Relaxed structures: amorphous SiO2/HfO2 with an oxide layer of 50% Al and 50% Pa

Each slab has the added oxide between SiO2 below and HfO2 above. Learned potentials melted, quenched and relaxed it. DFT then relaxed only its middle, for up to 12 steps.

A slab (Al4Hf24O112Pa4Si24), relaxed in r2SCAN:
168
Lattice="10.5 0 0 0 10.5 0 0 0 29" pbc="T T F"
O 0.493 5.216 5.058
O 2.573 7.153 5.246
O 10.473 7.84 5.501
O 10.097 2.412 5.661
Si 1.056 6.641 5.683
O 5.292 7.533 5.765
O 3.752 9.564 5.798
O 7.954 8.522 5.911
Si 0.107 3.94 6.05
O 7.368 5.939 6.126
Si 3.743 7.962 6.098
O 5.491 1.182 6.264
Si 6.806 7.455 6.381
O 10.063 10.273 6.388
O 2.925 1.389 6.537
Si 9.496 8.738 6.453
Si 4.159 0.345 6.69
O 8.011 1.134 6.798
Si 9.605 1.288 6.77
O 1.523 3.655 6.754
O 6.892 3.44 6.918
O 9.396 4.462 6.988
Si 6.64 1.864 7.195
Si 7.82 4.749 7.151
O 1.114 6.364 7.275
Si 2.595 2.684 7.427
O 3.906 3.559 7.747
O 3.295 7.754 7.662
O 6.683 7.696 7.993
O 9.544 8.254 8.014
O 5.128 5.672 8.215
O 4.412 10.347 8.226
O 10.08 1.79 8.264
Si 2.109 6.927 8.407
O 7.615 5.301 8.669
O 6.284 1.548 8.761
O 2.072 2.208 8.864
Si 4.027 4.717 8.867
Si 6.416 6.373 8.877
O 2.704 5.613 9.141
Si 5.25 0.51 9.437
Si 0.536 2.477 9.365
O 1.268 7.865 9.376
Si 10.251 8.414 9.471
O 0.277 4.054 9.688
O 0.006 9.92 9.998
O 4.107 1.222 10.303
O 4.585 4.217 10.29
O 6.145 6.34 10.497
O 6.05 10.029 10.469
O 9.338 7.716 10.626
O 0.217 1.791 10.788
Si 0.298 4.753 11.159
Si 0.448 0.285 11.283
Si 5.347 5.175 11.387
O 0.866 6.28 11.416
O 2.027 0.163 11.708
Si 3.464 0.96 11.743
O 9.282 5.199 11.666
Si 9.832 6.758 11.851
O 1.138 3.833 12.15
Si 6.056 10.099 12.101
O 6.234 4.125 12.304
O 3.393 2.443 12.376
O 4.296 5.878 12.361
O 9.946 10.453 12.527
O 4.583 0.135 12.594
O 7.221 0.725 12.592
O 6.379 8.762 12.87
Si 2.211 3.213 13.144
O 9.721 7.394 13.325
Si 8.618 0.359 13.404
O 1.445 2.013 13.938
O 2.79 4.326 14.146
Al 4.086 5.917 14.067
Pa 6.526 3.195 14.178
O 9.017 1.622 14.323
O 8.284 9.634 14.419
O 8.085 4.492 14.467
O 4.536 7.62 14.453
Al 6.07 8.535 14.581
O 5.272 4.778 14.86
O 4.704 2.189 15.155
Pa 9.252 7.984 15.361
Pa 0.453 1.272 15.547
O 7.264 7.504 15.459
O 3.207 6.111 15.725
O 5.248 9.702 15.69
Al 4.306 0.68 16.048
O 9.918 6.112 16.142
Hf 3.474 8.256 16.067
O 10.441 9.794 16.065
O 2.724 10.263 16.092
O 7.159 2.948 16.28
Pa 3.525 4.094 16.31
Hf 8.716 4.399 16.33
O 10.111 2.995 16.375
O 2.103 2.415 16.627
O 1.557 7.897 16.742
O 4.681 1.388 17.687
O 5.027 4.472 17.771
O 1.981 4.805 17.782
O 4.426 7.724 17.753
O 7.498 4.963 17.891
O 9.781 8.065 17.933
O 0.077 1.009 18.013
Hf 0.689 6.383 17.996
Hf 0.915 9.488 18.095
O 7.302 0.813 18.216
Hf 6.299 2.712 18.198
O 10.01 4.618 18.187
Hf 0.912 3.036 18.306
O 6.999 8.248 18.344
Hf 6.052 6.397 18.417
Al 6.58 9.866 18.923
O 2.678 9.999 18.994
O 1.816 7.598 19.181
O 2.397 2.51 19.435
O 7.866 2.86 19.481
Hf 9 1.044 19.555
Hf 3.778 1.212 19.566
Hf 3.632 8.178 19.608
Hf 8.722 4.702 19.698
Hf 8.718 8.049 19.668
O 7.546 6.351 19.926
O 10.354 9.749 19.897
O 5.089 9.822 19.901
O 5.263 2.541 19.969
O 10.264 2.767 20.033
O 10.157 6.358 19.962
O 4.921 6.566 19.997
O 7.868 9.861 20.127
O 3.886 1.077 21.692
O 9.137 1.074 21.688
O 3.886 4.581 21.694
O 9.138 4.575 21.684
O 3.886 8.077 21.694
O 9.135 8.075 21.684
O 1.166 1.074 21.891
O 6.416 1.073 21.878
O 1.167 4.572 21.888
O 6.417 4.574 21.879
O 1.167 8.075 21.889
O 6.413 8.071 21.886
Hf 0.054 2.823 22.173
Hf 5.301 2.823 22.169
Hf 0.054 6.323 22.169
Hf 5.299 6.321 22.177
Hf 0.053 9.823 22.172
Hf 5.301 9.823 22.172
Hf 2.64 1.073 23.279
Hf 7.887 1.071 23.27
Hf 2.639 4.573 23.28
Hf 7.889 4.571 23.269
Hf 2.639 8.074 23.281
Hf 7.89 8.07 23.27
O 3.936 2.827 23.646
O 9.185 2.826 23.644
O 9.185 6.321 23.641
O 3.938 9.826 23.65
O 9.186 9.82 23.644
O 1.494 2.824 23.705
O 6.743 2.821 23.693
O 1.493 6.324 23.7
O 3.936 6.324 23.656
O 6.744 6.319 23.698
O 1.495 9.824 23.704
O 6.745 9.824 23.693

A slab (Al4Hf24O112Pa4Si24), relaxed in r2SCAN:
168
Lattice="10.5 0 0 0 10.5 0 0 0 29" pbc="T T F"
O 1.396 0.926 5.138
O 4.021 1.155 5.179
O 2.792 8.955 5.184
O 6.609 2.054 5.333
O 0.823 3.657 5.443
Si 2.76 0.124 5.598
O 9.337 1.757 5.585
O 4.261 6.503 5.635
O 4.731 3.863 5.708
Si 0.438 2.083 5.828
Si 5.057 2.26 5.865
O 1.676 6.366 6.032
Si 2.963 7.455 6.015
O 9.622 5.495 6.244
Si 7.914 2.068 6.338
Si 0.707 5.04 6.381
Si 5.08 5.308 6.433
O 6.716 5.609 6.445
O 8.079 3.522 7.042
Si 8.201 5.135 7.014
O 2.84 0.066 7.217
O 0.707 1.94 7.41
O 7.493 1.018 7.529
O 5.08 1.998 7.478
O 3.342 8.028 7.492
O 5.368 9.921 7.792
O 1.086 4.467 7.894
O 4.499 5.243 7.962
Si 3.788 9.513 7.985
Si 6.01 0.874 8.207
O 8.447 5.785 8.471
Si 0.792 3.009 8.613
O 2.263 2.783 9.275
Si 4.78 4.982 9.523
O 3.235 9.676 9.537
O 6.173 0.932 9.8
O 10.257 2.912 9.843
Si 7.72 6.112 9.842
O 6.264 5.454 9.906
O 4.654 3.428 9.993
O 7.618 7.72 10.023
O 0.914 0.595 10.205
O 8.778 0.922 10.285
O 3.695 5.824 10.393
Si 3.261 2.76 10.519
Si 2.381 10.491 10.668
Si 10.195 1.534 10.761
Si 7.316 0.808 10.941
O 8.63 5.504 11.039
O 3.345 1.255 11.089
Si 8.18 8.456 11.347
O 9.774 8.604 11.331
O 7.333 9.816 11.605
O 2.754 3.735 11.733
Si 2.994 5.355 11.766
O 7.065 2.027 11.971
O 1.536 6.044 11.954
O 1.972 9.628 11.97
O 10.218 1.678 12.389
Al 0.425 9.083 12.521
Si 8.421 5.788 12.616
O 7.854 7.377 12.609
O 3.838 5.65 13.091
O 7.603 4.492 13.163
Si 6.92 2.988 13.262
O 9.842 5.903 13.395
Si 0.919 6.239 13.423
O 5.387 3.268 13.623
O 9.773 9.746 13.747
O 1.123 7.863 13.76
O 6.236 9.182 14.05
O 7.707 2.257 14.487
Pa 9.96 1.271 14.607
Hf 4.05 4.345 14.57
O 1.54 5.322 14.589
O 7.647 6.462 14.942
Pa 8.085 8.547 14.931
O 0.459 2.934 15.017
Al 2.025 8.738 15.075
O 3.714 9.315 15.11
O 1.427 10.425 15.23
Si 5.314 9.492 15.319
O 3.278 2.734 15.511
O 8.1 10.494 15.611
O 5.146 5.371 15.745
O 5.434 0.569 15.815
Al 0.59 4.491 15.888
Al 7.152 1.471 16.179
Pa 7.18 5.05 16.298
Pa 3.132 0.9 16.376
O 1.972 7.626 16.367
O 5.992 8.516 16.436
O 9.127 1.92 16.578
O 6.278 3.065 16.582
O 9.441 4.636 16.594
O 9.254 8.011 16.573
O 1.888 5.022 17.12
O 1.566 1.764 17.416
Si 2.097 6.623 17.581
O 6.883 6.454 17.969
O 7.176 1.356 18.114
O 4.019 1.756 18.241
Hf 9.157 2.893 18.239
O 4.161 9.693 18.193
O 0.385 9.771 18.328
O 7.519 4.072 18.517
O 4.145 4.191 18.521
O 3.477 6.829 18.455
Hf 5.682 8.3 18.49
Hf 9.551 8.363 18.495
O 0.822 6.88 18.618
O 7.558 9.13 18.614
Hf 5.755 2.859 18.699
Hf 2.349 3.175 18.659
O 0.378 3.776 18.786
O 9.326 1.51 19.674
O 9.118 6.782 19.783
Hf 3.96 0.309 19.885
Hf 7.503 0.259 19.852
Hf 4.144 5.606 19.943
Hf 7.414 5.671 19.877
Hf 0.584 0.337 19.956
Hf 0.222 5.433 19.972
O 2.188 1.743 20.064
O 5.69 6.904 20.078
O 5.743 1.539 20.187
O 2.23 4.697 20.297
O 5.675 9.539 20.313
O 5.779 4.316 20.378
O 9.085 4.356 20.45
O 9.309 9.575 20.416
O 2.269 9.674 20.442
O 0.463 0.266 22.046
O 3.973 0.266 22.048
O 7.463 0.266 22.049
O 0.467 5.517 22.046
O 3.971 5.515 22.047
O 7.465 5.516 22.047
O 0.467 2.986 22.235
O 3.969 2.985 22.237
O 7.472 2.986 22.239
O 0.463 8.237 22.249
O 3.967 8.236 22.246
O 7.461 8.235 22.248
Hf 2.219 4.1 22.524
Hf 5.72 4.103 22.524
Hf 9.219 4.101 22.525
Hf 2.215 9.348 22.53
Hf 9.212 9.349 22.532
Hf 5.715 9.353 22.535
Hf 0.466 1.513 23.629
Hf 3.967 1.514 23.631
Hf 7.467 1.515 23.633
Hf 0.464 6.76 23.635
Hf 3.966 6.761 23.635
Hf 7.462 6.76 23.636
O 2.215 0.214 24.002
O 5.716 0.218 24.012
O 9.213 0.215 24.005
O 2.216 2.656 24.049
O 2.215 5.461 24.002
O 5.716 5.463 24.006
O 9.216 5.463 24.004
O 5.718 2.66 24.05
O 9.22 2.658 24.055
O 2.215 7.903 24.058
O 5.712 7.907 24.064
O 9.211 7.904 24.06

A slab (Al4Hf24O112Pa4Si24), relaxed in r2SCAN:
168
Lattice="10.5 0 0 0 10.5 0 0 0 29" pbc="T T F"
O 1.267 0.123 5.221
O 0.49 7.967 5.325
O 6.557 0.323 5.415
O 2.345 2.781 5.393
O 3.813 0.568 5.533
O 9.202 10.196 5.462
O 9.549 5.747 5.713
O 5.148 8.707 5.822
Si 0.176 9.542 5.793
Si 2.338 1.19 5.85
O 1.743 5.409 5.878
O 7.135 4.186 6.039
O 4.388 4.452 6.106
Si 0.481 6.482 6.111
O 7.004 6.656 6.134
Si 5.132 10.328 6.078
Si 2.765 4.144 6.248
Si 7.849 10.387 6.346
Si 8.097 5.47 6.414
Si 6.256 7.944 6.753
Si 5.749 4.013 6.929
O 7.51 8.94 7.017
O 1.971 1.234 7.434
O 0.181 9.492 7.407
O 5.652 2.505 7.483
O 7.8 0.941 7.608
O 5.297 0.058 7.704
O 0.517 6.892 7.685
O 2.685 3.723 7.818
O 8.501 5.274 7.99
O 5.387 7.601 8.084
Si 6.307 1.23 8.255
O 5.978 4.854 8.32
Si 0.326 8.301 8.475
Si 2.272 2.344 8.563
Si 7.354 5.121 9.165
O 3.571 1.794 9.405
O 1.557 8.63 9.437
O 9.493 8.313 9.479
Si 5.91 7.686 9.615
O 1.176 2.748 9.68
O 6.246 1.49 9.808
O 6.933 6.464 9.934
O 6.901 8.928 9.918
Si 4.827 1.977 10.411
O 7.876 4.138 10.367
O 4.592 7.692 10.52
Si 8.371 8.762 10.611
O 4.899 3.531 10.779
Si 1.696 8.955 11.009
O 2.815 10.104 11.103
Si 0.954 2.609 11.272
O 8.569 10.22 11.285
O 10.263 1.595 11.427
O 2.193 7.587 11.707
O 4.736 1.14 11.777
O 3.782 5.563 11.795
Si 3.763 7.173 11.8
O 0.424 9.517 11.796
O 8.327 7.743 11.888
O 2.338 2.024 12.048
Si 7.764 4.229 12.012
Si 9.843 0.201 12.144
Si 4.849 4.42 12.106
Si 3.3 0.618 12.248
O 0.877 3.953 12.202
O 6.333 4.973 12.362
O 8.932 5.27 12.595
O 7.868 2.876 12.829
O 4.353 7.79 13.141
Si 8.637 6.838 13.184
Al 2.32 3.463 13.38
O 4.186 3.566 13.374
Al 0.329 5.31 13.557
O 3.333 0.023 13.702
O 9.783 0.443 13.714
O 10.185 7.04 13.702
O 2.064 5.061 14.066
O 7.572 6.81 14.375
O 1.623 2.373 14.544
Al 7.559 2.63 14.556
Pa 3.551 8.673 14.92
O 6.574 1.257 14.98
O 6.499 4.064 15.013
Al 4.797 3.676 15.11
O 10.409 4.911 15.195
O 1.242 9.597 15.197
Pa 0.394 1.113 15.535
O 9.031 2.62 15.555
O 2.079 7.254 15.582
O 4.272 5.228 15.74
O 5.232 7.797 15.687
Hf 6.287 6.066 15.848
Pa 10.438 8.113 16.13
O 4.249 2.464 16.157
Hf 2.145 5.318 16.205
Hf 5.474 1.003 16.544
O 3.904 10.109 16.489
O 9.51 10.375 16.537
Hf 9.665 4.122 16.828
O 7.988 5.295 16.903
O 8.822 7.791 17.174
O 1.201 3.774 17.274
O 0.496 6.272 17.271
O 1.748 1.216 17.407
O 6.729 10.004 17.583
O 6.775 2.21 17.697
O 1.192 9.033 17.846
Hf 8.321 0.759 18.028
O 5.86 6.188 17.955
O 9.738 2.297 18.052
O 2.849 5.904 18.152
Hf 2.914 10.199 18.311
O 4.589 0.878 18.805
Hf 1.027 2.385 18.941
O 9.665 4.782 18.904
Pa 8.012 6.083 18.945
O 4.17 8.654 18.978
Hf 0.95 5.889 19.26
Hf 4.418 5.995 19.283
Hf 5.793 2.606 19.432
O 4.477 4.08 19.41
Hf 5.898 9.514 19.356
O 9.424 10.46 19.381
O 9.736 7.285 19.614
Hf 0.179 9.019 19.583
O 1.787 0.566 19.841
O 6.988 0.772 19.898
O 1.685 4.093 19.897
O 7.131 4.19 19.867
O 6.95 7.797 19.854
O 1.796 7.615 19.98
O 0.551 2.415 21.526
O 5.797 2.421 21.532
O 0.542 5.919 21.53
O 5.794 5.915 21.517
O 0.544 9.409 21.532
O 5.797 9.411 21.525
O 3.075 2.413 21.725
O 8.323 2.417 21.72
O 3.068 5.915 21.719
O 8.322 5.918 21.729
O 3.072 9.413 21.72
O 8.323 9.418 21.733
Hf 1.96 0.663 22.011
Hf 7.21 0.667 22.016
Hf 1.958 4.164 22.009
Hf 7.207 4.168 22.01
Hf 1.954 7.664 22.014
Hf 7.209 7.666 22.01
Hf 4.543 2.414 23.115
Hf 9.794 2.417 23.109
Hf 4.545 5.914 23.102
Hf 9.792 5.916 23.117
Hf 4.543 9.412 23.108
Hf 9.795 9.416 23.119
O 0.588 0.666 23.482
O 3.397 0.662 23.538
O 5.836 0.664 23.483
O 8.648 0.673 23.544
O 0.587 4.168 23.482
O 3.396 4.166 23.536
O 5.837 4.171 23.482
O 8.646 4.165 23.539
O 0.587 7.667 23.492
O 3.396 7.664 23.535
O 5.836 7.661 23.478
O 8.645 7.667 23.544

A slab (Al4Hf24O112Pa4Si24), relaxed in r2SCAN:
168
Lattice="10.5 0 0 0 10.5 0 0 0 29" pbc="T T F"
O 7.506 3.908 5.048
O 5.923 6.235 5.238
O 10.264 2.8 5.325
Si 8.931 3.667 5.834
Si 6.281 4.722 5.809
O 4.933 3.802 5.881
O 3.517 6.931 5.867
O 5.306 8.948 5.88
O 1.143 0.468 5.956
O 2.437 2.69 5.962
O 9.44 5.187 6.144
Si 5.055 7.336 6.103
O 4.754 1.205 6.173
Si 0.943 2.064 6.241
O 1.452 8.335 6.362
Si 3.985 2.627 6.51
O 1.377 5.684 6.687
Si 4.836 10.209 6.838
Si 2.263 7.018 6.87
Si 1.723 9.815 6.94
O 8.547 2.899 7.217
O 6.855 5.044 7.298
O 3.308 9.922 7.266
Si 10.419 5.594 7.365
O 5.298 7.05 7.691
O 0.447 2.175 7.81
O 3.798 2.827 8.115
O 10.167 6.987 8.142
O 5.816 10.239 8.144
Si 6.586 6.3 8.283
O 7.691 7.498 8.348
Si 9.658 3 8.396
O 1.031 9.946 8.362
O 10.247 4.505 8.548
O 2.628 7.058 8.45
Si 9.051 7.54 9.217
O 9.39 9.095 9.489
Si 5.439 0.024 9.728
Si 3.876 2.765 9.718
Si 0.418 9.517 9.719
O 9.185 2.317 9.753
O 6.538 5.707 9.768
O 4.658 1.399 9.999
Si 2.273 7.012 10.019
O 1.359 8.305 10.224
O 4.776 3.961 10.329
O 2.435 2.909 10.415
O 4.352 9.469 10.389
O 1.547 5.677 10.483
O 6.773 10.473 10.555
O 9.083 6.828 10.691
Si 6.164 4.576 10.861
O 0.532 10.496 10.99
O 7.296 3.443 11.07
O 3.464 7.25 11.175
Si 8.651 2.594 11.26
Si 3.82 8.778 11.718
Pa 1.465 4.109 11.915
O 9.839 3.368 12.066
Al 7.515 10.3 12.069
O 8.516 1.269 12.188
Si 9.158 7.517 12.217
O 5.952 5.322 12.27
O 8.134 8.727 12.288
Si 0.863 9.59 12.311
O 0.164 8.138 12.402
O 2.51 9.392 12.529
O 4.834 8.556 12.957
O 1.604 2.402 13.061
O 3.12 4.723 13.102
O 8.937 6.444 13.403
Pa 4.529 6.252 13.502
O 6.535 10.391 13.579
O 0.458 10.473 13.556
O 0.621 4.823 14.049
Pa 10.346 1.937 14.059
O 2.822 7.068 14.569
Al 5.748 8.976 14.642
O 6.659 2.156 14.757
O 5.999 7.205 14.813
Si 7.253 0.625 14.888
O 8.946 3.573 14.91
O 8.85 0.815 15.001
Hf 2.358 9.173 15.137
Hf 9.258 5.671 15.178
O 0.539 8.535 15.241
O 2.209 0.648 15.383
O 4.415 5.202 15.419
O 7.145 4.954 15.518
Si 7.465 3.328 15.603
Pa 2.131 4.946 15.611
O 4.341 9.18 15.741
O 0.891 2.846 15.814
O 6.942 9.806 15.821
Al 5.828 5.915 16.277
O 0.461 6.092 16.283
O 8.717 7.329 16.441
Si 2 1.81 16.481
O 3.222 2.908 16.55
O 7.376 2.725 17.045
Hf 0.164 8.118 17.09
O 2.224 8.806 17.202
O 5.764 7.356 17.391
Hf 7.574 8.575 17.62
O 2.648 5.175 17.663
O 1.355 1.154 17.803
O 5.669 4.908 17.822
Hf 4.247 8.827 17.806
O 8.905 4.789 17.89
O 9.357 9.527 17.893
O 4.162 1.137 18.2
O 6.005 9.746 18.156
Hf 4.242 3.305 18.342
Al 7.745 3.476 18.6
O 0.539 7.102 18.853
O 8.909 2.256 19.149
O 6.041 2.622 19.179
O 3.919 7.334 19.156
O 7.688 7.268 19.182
Hf 9.362 5.865 19.409
Hf 5.788 6.159 19.388
Hf 9.405 0.484 19.477
Hf 5.768 0.693 19.526
Hf 2.45 0.884 19.479
O 2.768 2.782 19.519
Hf 2.247 5.982 19.466
O 4.154 4.888 19.945
O 7.494 4.774 19.967
O 0.604 4.874 20.013
O 4.033 10.023 19.973
O 7.606 10.243 19.989
O 0.711 10.299 20.023
O 2.338 0.8 21.641
O 5.839 0.804 21.641
O 9.339 0.799 21.642
O 2.337 6.047 21.625
O 9.341 6.048 21.628
O 5.835 6.051 21.624
O 2.338 3.518 21.825
O 5.84 3.522 21.828
O 9.342 3.518 21.823
O 2.337 8.773 21.832
O 5.839 8.776 21.835
O 9.337 8.772 21.832
Hf 0.59 4.634 22.107
Hf 4.088 4.634 22.106
Hf 7.592 4.634 22.104
Hf 0.588 9.886 22.123
Hf 4.088 9.886 22.123
Hf 7.589 9.888 22.125
Hf 2.339 2.05 23.223
Hf 5.84 2.052 23.223
Hf 9.341 2.052 23.222
Hf 2.337 7.293 23.214
Hf 5.838 7.294 23.214
Hf 9.338 7.296 23.215
O 0.592 0.753 23.599
O 4.09 0.752 23.598
O 7.59 0.754 23.6
O 0.589 3.196 23.641
O 4.088 3.195 23.639
O 7.592 3.197 23.637
O 0.591 5.998 23.583
O 4.087 5.997 23.582
O 7.586 5.999 23.578
O 0.586 8.44 23.645
O 4.086 8.438 23.643
O 7.589 8.44 23.647

A slab (Al4Hf24O112Pa4Si24), relaxed in r2SCAN:
168
Lattice="10.5 0 0 0 10.5 0 0 0 29" pbc="T T F"
O 0.204 5.249 5.207
O 2.096 7.242 5.34
O 9.776 2.42 5.461
O 7.37 8.236 5.545
O 7.091 1.838 5.607
O 10 7.893 5.562
O 4.869 7.239 5.676
O 8.949 10.359 5.671
Si 0.604 6.722 5.827
Si 10.411 3.842 6.043
Si 8.625 1.405 6.093
Si 8.78 8.806 6.143
O 4.255 3.054 6.212
Si 3.409 7.758 6.185
O 3.461 9.398 6.209
Si 6.324 7.329 6.397
Si 5.748 2.313 6.495
O 1.421 3.504 6.626
O 7.015 5.874 6.587
O 5.224 0.851 7.016
O 9.135 4.276 6.956
Si 2.862 2.906 7.133
Si 3.783 0.12 7.24
O 2.651 1.291 7.203
O 6.499 3.457 7.366
Si 7.624 4.631 7.41
O 0.657 6.54 7.444
O 8.755 1.414 7.736
O 3.221 7.095 7.663
O 8.639 8.682 7.792
O 6.136 8.044 7.861
Si 1.826 6.92 8.486
O 3.176 3.6 8.592
O 3.758 9.966 8.701
Si 7.291 8.768 8.751
O 7.843 4.937 8.974
O 7.026 10.352 8.999
Si 8.251 0.877 9.171
O 1.761 8.297 9.365
O 1.922 5.706 9.532
O 9.482 0.091 9.835
Si 2.667 9.581 9.837
Si 2.828 4.423 9.941
O 1.609 0.291 10
O 7.686 1.982 10.187
O 7.207 8.029 10.163
Si 8.426 4.733 10.444
O 9.813 3.918 10.454
Si 0.229 0.271 10.831
O 1.905 3.386 10.774
O 4.067 4.896 10.846
O 8.644 6.16 11.158
O 3.419 9.412 11.276
Si 0.443 3.239 11.405
O 7.223 4.141 11.359
Si 6.952 2.556 11.507
Si 7.443 7.178 11.496
O 0.075 1.678 11.606
O 5.406 2.203 11.674
O 0.194 9.557 11.887
Al 4.566 5.603 12.336
O 6.077 6.645 12.259
O 8.114 8.147 12.609
Si 3.698 9.914 12.806
O 7.638 2.16 12.928
O 0.48 3.912 12.85
O 3.461 0.988 13.095
O 3.262 6.506 13.124
Al 4.561 2.362 13.158
O 5.241 9.46 13.217
O 4.764 4.213 13.621
Hf 9.951 9.106 13.623
O 2.756 9.011 13.808
O 8.158 10.219 13.848
Si 2.426 7.451 14.101
O 0.753 7.433 14.233
Pa 6.76 8.492 14.303
Al 0.109 3.6 14.439
Hf 7.501 1.37 14.678
O 0.295 10.481 14.728
O 5.356 1.804 14.794
O 8.838 7.954 15.033
O 9.28 2.544 15.108
O 9.935 5.031 15.151
O 6.128 6.664 15.442
O 1.238 2.814 15.59
Hf 5.397 4.823 15.554
Al 10.038 6.754 15.609
O 2.918 6.973 15.623
O 6.996 3.78 15.838
O 6.384 10.07 15.776
Hf 10.465 1.126 16.221
Si 4.53 1.796 16.219
O 3.942 3.356 16.256
O 8.511 0.588 16.367
O 3.33 0.771 16.554
Hf 8.828 4.048 16.696
O 8.723 6.166 16.862
O 0.65 7.085 17.029
Si 2.266 7.013 17.118
Hf 2.085 3.56 17.318
O 5.559 1.661 17.52
O 0.303 4.439 17.509
O 0.326 9.892 17.537
O 5.444 5.375 17.686
O 2.709 5.566 17.8
O 8.38 8.712 17.825
O 9.242 2.363 17.873
O 2.86 8.378 17.873
Pa 7.169 10.428 17.858
O 1.289 1.749 17.964
O 5.788 8.655 18.033
Hf 2.242 10.36 18.015
Pa 7.15 6.815 18.085
O 8.314 4.715 18.708
O 3.394 3.291 18.983
Pa 10.169 5.526 19.279
Hf 9.938 8.935 19.265
O 3.616 0.01 19.429
Hf 10.26 1.714 19.445
Hf 4.381 5.147 19.398
O 8.842 0.144 19.466
Hf 4.804 1.872 19.513
Hf 4.416 8.512 19.528
O 8.766 7.163 19.601
O 6.139 0.272 19.841
O 3.507 6.865 19.894
O 6 6.941 19.902
O 0.77 7.252 19.873
O 0.913 10.483 19.895
O 0.604 3.536 19.967
O 5.789 3.56 19.952
O 4.838 1.811 21.568
O 10.089 1.812 21.567
O 4.838 5.311 21.569
O 10.089 5.311 21.564
O 4.838 8.81 21.566
O 10.088 8.817 21.566
O 2.117 1.815 21.761
O 7.367 1.809 21.766
O 2.117 5.314 21.763
O 7.365 5.308 21.763
O 2.116 8.816 21.758
O 7.366 8.812 21.764
Hf 0.999 0.066 22.047
Hf 1.003 3.564 22.049
Hf 1.002 7.066 22.046
Hf 6.252 0.061 22.052
Hf 6.251 3.558 22.053
Hf 6.252 7.06 22.051
Hf 8.839 5.31 23.15
Hf 3.586 8.814 23.149
Hf 3.586 1.812 23.153
Hf 8.839 1.81 23.154
Hf 3.588 5.313 23.154
Hf 8.838 8.813 23.152
O 4.877 0.061 23.52
O 10.13 0.066 23.522
O 4.883 3.561 23.526
O 10.134 3.564 23.523
O 4.884 7.065 23.526
O 10.135 7.065 23.52
O 2.435 0.065 23.577
O 7.687 0.061 23.585
O 2.441 3.565 23.578
O 7.692 3.561 23.58
O 2.442 7.066 23.573
O 7.694 7.06 23.575
